Relaxed structures: amorphous Ge43Ag19Te38

A learned potential made each cell by melting and quenching, and DFT then relaxed it at 0 K.

A cell of the glass, with its volume free (Ag18Ge42Te37), relaxed in r2SCAN+rVV10:
97
Lattice="13.7641 0 0 0 13.7641 0 0 0 13.7641" pbc="T T T"
Ag 5.455 3.052 0.128
Te 9.393 9.947 0.135
Te 6.017 12.498 0.242
Ge 1.722 0.156 0.42
Te 6.911 7.205 0.398
Ag 8.738 12.984 0.544
Te 11.559 13.395 0.582
Ge 11.79 10.772 0.924
Ge 1.894 8.198 1.041
Te 3.01 10.627 1.345
Ge 5.237 5.326 1.397
Te 3.542 1.663 1.663
Ge 9.698 2.271 1.67
Ge 12.283 2.562 1.714
Ge 10.186 5.878 1.8
Ag 7.578 10.791 2.235
Te 12.704 5.19 2.275
Ge 5.911 0.48 2.388
Ge 1.254 12.311 2.393
Ag 2.421 4.545 2.506
Te 3.866 7.089 2.944
Te 13.671 8.354 2.905
Te 8.97 0.228 3.247
Ge 12.987 10.935 3.18
Ge 7.212 8.07 3.298
Te 9.999 8.069 3.308
Ag 5.072 9.765 3.302
Ge 6.684 5.607 3.399
Te 9.036 4.155 3.515
Ge 5.183 12.276 3.845
Te 13.105 1.481 3.943
Ag 2.127 2.201 4.054
Ag 11.383 13.143 4.393
Te 2.634 13.122 4.57
Ge 5.788 2.161 4.676
Ge 8.203 10.788 4.861
Ag 12.644 4.483 4.97
Ag 1.338 7.449 5.176
Te 1.685 4.663 5.306
Ge 10.816 6.45 5.413
Ge 8.06 1.221 5.668
Te 5.643 4.752 5.65
Ge 12.56 10.742 5.722
Te 3.28 9.3 5.924
Ag 10.089 3.36 6.066
Te 7.075 8.695 6.169
Te 6.627 12.588 6.15
Te 12.695 8.144 6.506
Te 10.179 11.526 6.623
Te 4.177 1.53 6.76
Ag 10.321 0.656 6.94
Ge 2.72 11.718 6.885
Ge 7.726 3.784 7.131
Ge 9.212 7.424 7.157
Ge 0.282 11.738 7.462
Te 13.157 0.458 7.592
Te 12.315 3.889 7.657
Ge 2.351 7.397 7.835
Ag 1.822 4.002 8.05
Ge 5.814 2.771 8.444
Te 4.866 6.745 8.442
Ag 4.405 12.844 8.496
Ge 10.282 9.152 8.625
Ag 0.012 6.186 8.681
Te 8.245 5.722 8.976
Ge 9.191 1.204 9.312
Ge 0.827 1.985 9.354
Ge 4.091 4.299 9.371
Ag 10.996 5.537 9.415
Ge 2.39 9.222 9.516
Ge 0.162 10.265 9.5
Ge 12.39 8.235 9.703
Te 6.607 0.638 9.878
Te 4.617 10.457 10.004
Te 8.146 9.172 10.236
Te 10.285 12.52 10.332
Te 2.889 0.645 10.502
Ge 5.297 7.553 11.061
Ge 0.547 5.991 11.331
Ge 13.073 1.95 11.375
Te 5.679 4.691 11.516
Ag 9.626 7.129 11.46
Ge 9.423 2.459 11.617
Te 0.053 11.797 11.641
Te 2.577 7.795 11.748
Ag 3.406 3.02 11.838
Te 11.55 4.122 11.791
Ge 8.177 11.426 11.784
Ge 11.063 0.628 11.959
Te 12.38 7.721 12.433
Ge 2.769 12.265 12.351
Ag 6.886 0.944 12.64
Ge 8.881 5.57 13.376
Te 1.626 4.388 13.49
Ge 0.034 9.736 13.489
Ge 0.235 2.119 13.662
Ge 8.069 3.111 13.664

A cell of the glass, with its volume free (Ag20Ge44Te39), relaxed in r2SCAN+rVV10:
103
Lattice="13.9653 0 0 0 13.9653 0 0 0 13.9653" pbc="T T T"
Ge 11.553 11.158 0.048
Ag 11.852 7.176 0.085
Ge 10.124 13.21 0.393
Ge 0.83 13.421 0.676
Ge 0.894 8.433 0.824
Te 13.814 2.235 0.906
Ge 1.825 10.852 0.873
Ge 7.622 6.692 1.171
Te 8.104 9.312 1.151
Ag 5.612 13.879 1.238
Te 6.863 2.581 1.269
Ag 11.12 2.852 1.322
Ag 4.723 4.468 1.422
Te 4.466 10.53 1.527
Ag 9.157 0.956 2.05
Te 9.989 5.547 2.028
Ge 1.55 4.668 2.052
Te 2.86 7.136 2.051
Te 2.946 0.374 2.151
Ge 12.987 7.795 2.386
Ag 10.445 8.415 2.421
Ge 11.662 11.053 2.572
Te 13.009 13.377 2.798
Ge 3.104 2.823 3.316
Te 6.126 6.247 3.301
Te 9.276 12.039 3.505
Te 13.287 5.361 3.552
Ge 6.653 3.617 3.771
Te 10.672 2.198 4.089
Ge 9.076 4.242 4.117
Ge 13.053 9.605 4.072
Te 1.656 10.274 4.053
Te 5.946 13.722 4.249
Te 0.767 2.235 4.726
Ag 8.423 0.742 4.775
Ge 0.463 13.617 5.065
Ag 4.891 2.17 5.171
Te 9.657 8.268 5.155
Ag 3.039 8.344 5.385
Te 5.678 9.81 5.522
Ge 8.326 10.533 5.611
Te 2.95 5.652 5.792
Ge 2.367 12.148 5.823
Ge 0.362 5.619 6.023
Ag 10.138 12.808 6.056
Ge 11.828 9.355 6.205
Ge 4.935 12.333 6.326
Ge 9.209 4.946 6.468
Te 6.765 6.197 6.806
Te 12.573 13.747 6.912
Ge 0.098 3.339 7.089
Ge 5.607 3.719 7.105
Ge 12.82 7.282 7.104
Ge 11.701 2.481 7.191
Te 8.217 0.415 7.617
Ge 7.964 3.077 7.608
Te 3.408 0.884 7.808
Ge 2.425 8.784 7.877
Ag 11.585 11.183 7.924
Te 1.25 11.201 8.078
Ag 8.617 11.213 8.072
Te 11.122 5.58 8.166
Ag 6.206 9.426 8.286
Ge 2.072 3.03 8.706
Ag 2.917 5.612 8.654
Ge 0.273 7.982 8.971
Te 8.765 8.492 9.199
Ge 11.668 1.876 9.642
Ge 6.782 6.548 9.603
Te 5.728 11.966 9.577
Te 4.931 3.977 9.695
Te 4.218 7.992 9.748
Ge 5.413 1.154 9.867
Ge 2.976 12.72 9.902
Ge 9.473 0.612 9.993
Te 8.628 3.883 9.985
Te 0.586 5.7 10.218
Te 10.299 12.016 10.259
Te 13.671 0.055 10.416
Ge 1.403 2.041 10.932
Te 12.913 9.27 10.867
Ge 8.783 9.99 11.393
Ge 11.595 3.118 11.769
Ge 7.912 1.276 11.867
Ge 6.408 10.821 11.888
Te 3.574 0.886 11.976
Te 2.349 10.77 12.037
Te 10.763 5.611 12.101
Ag 6.666 3.591 12.241
Ag 0.527 7.535 12.41
Ge 13.903 3.243 12.5
Ag 11.848 13.734 12.477
Te 6.702 6.456 12.622
Ag 13.672 11.604 12.571
Te 3.306 4.607 13.025
Ge 10.125 1.676 13.174
Ge 3.313 7.318 13.195
Ge 4.49 12.038 13.217
Ge 10.197 9.132 13.344
Te 7.609 12.861 13.392
Ag 5.488 8.83 13.538
Ge 0.737 5.271 13.68
Ag 8.956 4.109 13.802

A cell of the glass, with its volume free (Ag18Ge42Te37), relaxed in r2SCAN+rVV10:
97
Lattice="13.7416 0 0 0 13.7416 0 0 0 13.7416" pbc="T T T"
Ge 10.087 1.573 0.25
Ag 3.637 8.129 0.382
Ag 8.607 7.667 0.712
Te 10.824 5.582 0.77
Te 7.695 10.352 0.811
Ge 1.313 11.407 0.759
Ge 3.928 11.734 1.088
Te 2.79 5.559 1.186
Ge 11.811 0.162 1.418
Ge 5.276 9.693 1.58
Te 11.537 10.128 1.603
Ag 7.933 5.13 1.75
Ag 5.87 7.03 1.752
Te 2.112 1.265 1.885
Ge 13.355 2.208 1.857
Te 8.25 2.419 2.003
Ge 5.19 4.3 2.011
Ge 0.137 4.926 1.956
Te 5.468 13.695 2.239
Ge 12.888 7.395 2.36
Ge 13.652 11.282 2.941
Ag 7.941 12.411 2.882
Ag 9.198 9.808 3.257
Te 1.27 8.844 3.358
Ge 3.416 2.978 3.508
Te 10.457 13.344 3.647
Te 8.949 7.009 3.663
Ge 5.307 10.009 4.026
Ge 13.343 2.363 4.354
Te 1.344 4.483 4.429
Ge 9.296 1.863 4.478
Te 4.84 7.436 4.501
Te 11.191 3.841 4.599
Ge 11.637 7.362 4.648
Te 3.278 11.513 4.903
Ge 5.379 13.335 5.02
Te 7.038 4.254 5.124
Te 7.404 10.814 5.268
Te 0.431 0.138 5.396
Te 11.253 9.871 5.418
Ge 7.31 6.852 5.806
Te 3.673 1.826 5.927
Ge 1.405 8.907 6.037
Ag 9.395 4.267 6.743
Te 13.489 6.949 6.858
Ge 3.762 8.31 6.929
Ge 5.801 3.063 7.135
Te 7.326 0.803 7.257
Ag 4.101 10.955 7.497
Ge 9.427 6.805 7.648
Ge 0.445 10.721 7.59
Te 3.445 5.679 7.694
Te 10.824 13.454 7.666
Ge 10.14 9.216 7.852
Ge 13.532 13.233 7.934
Te 13.104 3.431 8.06
Ge 12.577 9.001 8.386
Ag 9.156 11.47 8.453
Ge 3.1 13.633 8.498
Ge 9.02 2.649 8.71
Te 6.49 11.046 8.92
Ge 1.607 4.353 9.044
Ag 10.736 4.862 9.144
Te 7.179 7.162 9.063
Ge 5.683 13.592 9.085
Ag 5.597 4.689 9.197
Te 2.266 10.012 9.5
Ag 0.451 1.23 9.681
Te 3.209 2.34 9.835
Ge 11.459 7.262 9.863
Ge 10.578 1.088 9.989
Ge 7.195 3.008 10.331
Ag 12.26 3.04 10.703
Ge 2.656 12.394 10.691
Ag 13.489 8.938 10.954
Te 12.484 11.569 10.972
Ge 9.034 4.369 11.147
Te 1.266 5.996 11.119
Ag 6.452 0.81 11.418
Ge 8.272 6.666 11.407
Te 4.889 8.384 11.606
Te 9.989 8.688 11.573
Ge 6.706 10.411 11.661
Ge 5.249 4.763 11.791
Te 9.072 13.624 12.144
Ag 12.633 5.406 12.269
Te 4.827 12.358 12.318
Ge 0.767 12.519 12.316
Te 13.71 1.293 12.472
Ge 2.898 4.426 12.542
Ge 10.714 3.606 12.68
Ge 2.729 1.884 12.765
Ge 6.381 6.637 12.975
Te 1.125 8.977 13.4
Ag 11.171 12.032 13.374
Te 5.546 2.704 13.474
Ag 12.029 8.005 13.495

A cell of the glass, with its volume free (Ag20Ge44Te39), relaxed in r2SCAN+rVV10:
103
Lattice="14.0792 0 0 0 14.0792 0 0 0 14.0792" pbc="T T T"
Ag 9.854 9.773 0.137
Te 9.69 12.641 0.114
Ge 13.01 3.194 0.277
Ag 6.813 7.386 0.377
Ge 12.367 10.527 0.364
Ge 1.766 11.029 0.53
Te 2.841 1.051 0.804
Ag 6.12 11.677 1.058
Te 9.114 2.466 1.197
Ge 4.346 7.008 1.214
Te 12.429 6.889 1.437
Te 12.985 0.792 1.575
Ag 8.506 5.4 1.554
Te 2.545 4.97 1.72
Ag 0.173 9.034 1.749
Ge 6.597 1.772 2.042
Ge 13.873 4.753 2.077
Ag 13.929 12.001 2.099
Ge 10.327 0.216 2.304
Te 3.628 11.622 2.316
Te 8.755 8.519 2.352
Ag 6.208 9.561 2.839
Ge 6.877 13.452 2.785
Ge 8.879 11.006 3.285
Ge 2.053 9.583 3.418
Ag 9.985 3.863 3.451
Te 6.598 5.579 3.493
Te 11.694 11.041 3.632
Te 4.15 7.956 3.735
Ag 12.361 8.264 3.937
Te 1.796 2.511 4.02
Ge 6.115 3.119 4.067
Ge 3.097 5.194 4.404
Te 1.175 13.017 4.507
Ge 8.535 0.071 4.6
Ge 13.529 4.874 4.57
Te 11.645 1.682 5.02
Te 11.112 5.867 5.008
Te 1.005 6.918 4.981
Ag 4.231 1.984 5.25
Ge 5.791 10.801 5.194
Te 5.818 13.546 5.292
Te 8.404 2.593 5.456
Ge 1.147 10.574 5.546
Te 8.358 10.34 5.996
Ge 13.307 13.923 6.028
Ge 12.903 9.674 6.084
Ge 0.482 3.189 6.158
Ge 11.858 11.951 6.153
Ge 9.504 12.685 6.365
Ag 6.064 3.517 6.856
Te 6.727 6.299 7.119
Te 2.857 0.864 7.416
Ge 4.172 7.373 7.38
Ge 4.812 9.873 7.374
Ge 11.779 2.711 7.499
Ge 12.187 5.233 7.55
Ge 2.311 10.365 7.733
Te 1.987 4.78 7.752
Ge 13.979 1.401 7.886
Ge 9.715 7.907 7.903
Ge 3.951 3.127 8.18
Ag 12.262 8.601 8.346
Te 0.949 8.247 8.528
Ge 9.396 13.593 8.616
Ge 7.435 2.518 8.769
Ge 9.919 1.927 8.882
Te 9.993 5.458 9.128
Ge 3.867 13.109 9.128
Te 1.299 12.184 9.303
Te 6.589 10.432 9.404
Te 6.931 14.033 9.444
Ge 6.717 6.434 9.78
Te 10.765 11.796 9.924
Ag 0.703 4.034 10.042
Ge 8.349 8.391 9.999
Te 4.209 7.324 10.211
Ge 11.383 7.406 10.409
Ge 4.179 2.982 10.683
Ge 3.275 0.671 10.944
Te 0.692 1.369 11.089
Te 6.694 3.87 11.058
Ag 1.454 8.451 11.167
Ge 4.539 9.968 11.186
Ag 12.248 13.834 11.228
Te 10.496 1.927 11.416
Te 13.168 5.777 11.455
Ag 8.791 10.941 11.749
Ag 8.58 14.005 11.897
Te 13.297 10.148 11.959
Ge 9.8 8.247 12.148
Ag 1.681 11.521 12.051
Te 2.757 4.573 12.229
Ag 11.22 4.308 12.817
Ge 3.327 13.349 12.941
Te 8.871 5.892 12.964
Te 6.477 9.81 13.095
Te 5.987 13.659 13.228
Ag 14.019 7.617 13.346
Ge 1.233 2.666 13.353
Ge 12.389 13.015 13.663
Te 2.628 8.566 13.768
Ge 5.258 2.134 13.995

A cell of the glass, with its volume free (Ag18Ge42Te37), relaxed in r2SCAN+rVV10:
97
Lattice="13.7525 0 0 0 13.7525 0 0 0 13.7525" pbc="T T T"
Ag 12.688 2.678 0.148
Ag 7.961 13.342 0.241
Ge 5.967 9.777 0.422
Te 5.056 13.364 0.428
Ge 6.817 7.465 0.575
Ge 3.765 10.976 0.725
Ge 11.474 6.881 0.82
Te 0.766 0.467 1.016
Te 10.315 1.033 1.117
Te 7.181 2.821 1.387
Te 7.865 10.946 1.791
Te 3.39 3.325 1.916
Ge 1.382 5.058 1.926
Te 11.784 11.436 1.884
Te 9.063 7.03 1.96
Te 1.558 8.936 2.001
Ge 9.663 3.31 2.443
Ge 5.553 6.831 2.62
Ag 9.987 9.468 2.744
Ge 5.629 4.365 2.821
Ag 12.683 8.598 2.962
Te 13.129 3.567 3.082
Ge 3.527 11.753 3.105
Ge 1.489 13.23 3.388
Ge 3.405 7.854 3.475
Ge 8.202 13.216 3.592
Ge 0.084 6.261 3.804
Ge 13.012 12.318 4.047
Te 5.49 0 4.285
Ag 6.473 10.687 4.279
Te 6.862 7.742 4.726
Te 9.545 1.735 4.813
Ge 2.154 1.259 4.947
Ag 3.33 3.541 4.875
Te 10.492 5.495 4.851
Te 3.86 9.958 5.033
Te 6.374 3.455 5.185
Ge 10.658 9.33 5.206
Ge 11.956 0.555 5.251
Te 2.456 6.166 5.283
Ge 13.706 2.35 5.415
Ge 7.94 5.545 5.637
Te 13.167 10.139 5.559
Te 8.646 11.674 5.88
Ge 6.712 13.334 6.727
Ge 10.686 7.362 6.822
Ag 10.156 3.569 6.888
Te 2.508 13.26 6.894
Ge 4.595 7.53 7.228
Te 13.177 6.545 7.438
Ge 3.376 3.09 7.536
Ge 12.844 3.71 7.463
Ag 0.389 11.679 7.719
Te 11.654 13.534 7.731
Ge 8.728 6.127 7.915
Te 7.179 1.834 8.333
Te 5.637 11.538 8.333
Te 7.1 8.264 8.354
Ag 0.516 0.613 8.641
Te 4.826 5.18 8.594
Te 2.757 8.788 8.936
Ag 11.087 2.164 9.001
Te 10.632 9.801 8.957
Te 1.208 3.282 9.122
Ge 4.631 1.709 9.207
Ge 9.419 4.187 9.37
Ag 8.256 11.361 9.556
Ge 13.068 10.701 9.812
Ge 2.604 6.183 10.035
Ge 4.412 13.145 10.067
Ge 13.455 6.356 10.234
Ag 7.01 4.328 10.266
Ag 8.091 0.385 10.422
Ge 11.003 5.766 10.498
Ge 9.94 8.033 10.809
Te 1.905 12.959 10.906
Ge 7.473 8.425 11.013
Te 12.413 1.399 11.342
Ge 13.619 8.738 11.296
Ge 3.769 9.377 11.394
Ge 12.435 12.46 11.612
Te 4.939 2.681 11.684
Ge 6.085 10.309 11.758
Ge 6.196 12.848 11.78
Ag 2.447 3.641 11.875
Te 9.709 12.393 11.871
Ge 6.625 6.339 12.071
Ge 9.813 1.549 12.221
Te 4.004 6.84 12.409
Ag 1.878 10.54 12.601
Te 11.318 8.972 12.82
Ag 2.875 0.915 12.926
Ag 7.918 4.276 12.948
Te 10.625 4.838 12.934
Te 0.547 5.058 13.168
Ag 1.281 7.827 13.249
Ge 13.744 11.862 13.736

A cell of the glass, with its volume free (Ag20Ge44Te39), relaxed in r2SCAN+rVV10:
103
Lattice="14.0795 0 0 0 14.0795 0 0 0 14.0795" pbc="T T T"
Ge 4.368 12.297 0.05
Te 13.953 13.319 0.039
Ge 12.333 10.704 0.165
Te 3.471 1.436 0.449
Te 11.515 7.999 0.393
Ge 8.07 10.373 0.523
Te 11.55 2.369 1.027
Te 4.066 5.946 0.979
Te 1.656 9.353 1.219
Ge 5.743 2.682 1.263
Ag 6.928 5.8 1.397
Ge 7.128 0.574 1.67
Ge 9.167 3.325 1.826
Ge 4.832 8.566 1.833
Te 10.437 11.411 2.018
Te 0.495 4.683 2.128
Te 6.342 12.211 2.356
Ge 0.891 13.161 2.434
Ag 11.13 14.064 2.378
Te 7.458 8.491 2.476
Ge 2.885 0.452 2.795
Ag 3.072 3.838 2.829
Ge 0.73 7.374 3.108
Ag 11.286 8.946 3.114
Ge 8.948 1.184 3.207
Ge 1.211 10.874 3.222
Te 10.327 5.26 3.299
Ge 3.322 7.15 3.296
Ge 12.425 3.415 3.467
Ge 6.682 5.093 3.867
Te 5.355 2.748 4.016
Ge 4.642 13.269 4.115
Te 13.438 0.217 4.219
Ge 1.57 1.939 4.386
Ag 9.769 12.952 4.549
Te 13.483 9.775 4.744
Te 3.41 10.986 4.791
Ge 4.835 6.252 5.069
Ag 7.52 9.514 5.064
Ge 8.695 4.567 5.346
Te 9.957 8.092 5.342
Ge 8.76 2.106 5.471
Te 13.871 6.046 5.844
Ge 11.383 11.303 6.033
Ge 1.09 3.672 6.193
Te 7.894 11.94 6.258
Ag 13.796 12.337 6.283
Ag 12.285 3.83 6.392
Ge 3.464 4.63 6.41
Ge 5.75 13.383 6.416
Te 2.711 0.889 6.557
Te 10.962 1.464 6.632
Te 5.808 8.042 6.716
Ge 2.158 12.311 6.872
Ge 6.941 1.384 6.998
Ag 6.83 5.454 7.232
Ge 11.193 9.115 7.396
Te 9.691 5.245 7.74
Te 5.299 3.276 7.909
Te 1.503 9.316 7.917
Ag 0.599 2.006 8.153
Ge 0.622 6.805 8.311
Ge 4.22 12.543 8.258
Te 12.059 12.658 8.425
Te 3.007 5.656 8.785
Ag 4.059 8.312 8.839
Ag 8.066 7.295 8.878
Te 9.094 9.8 8.906
Ag 10.023 2.754 9.15
Te 8.048 0.76 9.37
Ge 12.09 7.791 9.548
Te 12.774 3.461 9.641
Ge 13.769 0.239 9.938
Ge 3.548 0.286 9.895
Ge 13.895 9.496 9.908
Ge 4.624 10.6 9.867
Ge 7.212 4.465 10.159
Ag 13.716 5.906 10.684
Ge 13.516 11.835 10.692
Ge 5.789 0.831 10.856
Ag 1.794 1.886 10.85
Te 6.287 6.947 11.05
Ge 10.447 9.046 11.071
Te 6.954 11.165 11.128
Ge 12.224 1.548 11.423
Te 3.004 12.103 11.426
Ag 3.66 8.334 11.641
Te 9.631 4.804 11.835
Te 11.107 11.529 11.909
Te 5.569 3.188 11.974
Te 1.847 4.448 11.979
Te 0.909 8.208 11.969
Ag 9.785 2.024 12.318
Ge 6.223 13.236 12.596
Ge 0.198 1.83 12.959
Ag 11.976 5.731 12.958
Ag 0.807 10.875 13.02
Ge 7.871 6.432 13.168
Ge 9.228 8.53 13.212
Te 5.346 9.681 13.513
Ge 13.875 4.204 13.624
Te 8.578 13.944 13.62
Ag 7.744 3.586 13.778
